Relaxed point defects in Hf2CN4 (P-3m1)

Each is one defect in a periodic cell, named by the atoms that it adds and removes. Nearby atoms may have rearranged, and its site needn't be the most stable one. Unless it was free, the lattice is the bulk crystal's, which may come from another functional.

B in place of one N atom (BC9Hf18N35, charge +3, atomic moments summing to 0.7 μB), loosely relaxed in r2SCAN:
63
Lattice="5.272 -3.0438 -8.0402 0 6.0876 -8.0402 5.272 3.0438 8.0402" pbc="T T T"
N 5.288 3.073 -14.921
N 5.269 1.036 -12.901
N 3.943 4.233 -12.727
N 6.594 4.238 -12.717
B 5.269 4.339 -11.993
Hf 5.271 1.029 -10.769
Hf 3.504 3.982 -10.523
Hf 7.032 3.984 -10.523
N 5.281 3.097 -9.191
C 1.762 3.036 -7.977
C 5.269 3.041 -7.958
C 8.777 3.048 -7.981
N 3.418 0.051 -6.878
N 7.125 0.053 -6.881
N 8.789 3.062 -6.751
N 3.264 6.237 -6.771
N 7.275 6.243 -6.777
N 1.737 3.046 -6.747
N 5.255 2.987 -6.735
Hf 5.273 -0.777 -6.007
Hf 3.513 2.046 -5.322
Hf 7.035 2.041 -5.318
Hf 1.72 5.109 -5.308
Hf 5.272 5.09 -5.266
Hf 8.819 5.106 -5.311
N 5.271 0.91 -4.87
N 8.787 0.998 -4.852
N 3.495 4.086 -4.864
N 7.04 4.084 -4.867
N 5.269 7.156 -4.885
N 1.76 0.992 -4.849
N 3.544 2.005 -3.177
N 7.001 2.011 -3.175
N 1.789 5.086 -3.161
N 5.268 5.09 -3.157
N 8.755 5.083 -3.157
Hf 1.752 1 -2.724
Hf 5.272 1.027 -2.674
Hf 8.787 1.001 -2.724
Hf 3.527 4.051 -2.686
Hf 7.008 4.056 -2.689
Hf 5.269 7.117 -2.695
N 1.802 3.041 -1.296
N 8.75 3.031 -1.293
N 3.676 -0.086 -1.157
N 6.885 -0.086 -1.166
N 5.268 2.995 -1.232
N 3.487 6.081 -1.174
N 7.062 6.073 -1.169
C 1.846 3.072 -0.08
C 8.702 3.067 -0.077
C 5.277 9.102 -0.072
C 7.076 0.039 0.049
C 5.27 3.043 0.007
C 3.473 0.038 0.056
N 5.273 3.097 1.233
Hf 5.276 5.059 2.687
Hf 3.45 2.038 2.758
Hf 7.101 2.03 2.76
N 3.452 1.974 4.87
N 7.096 1.975 4.877
N 5.274 5.073 4.862
N 5.266 3 6.74
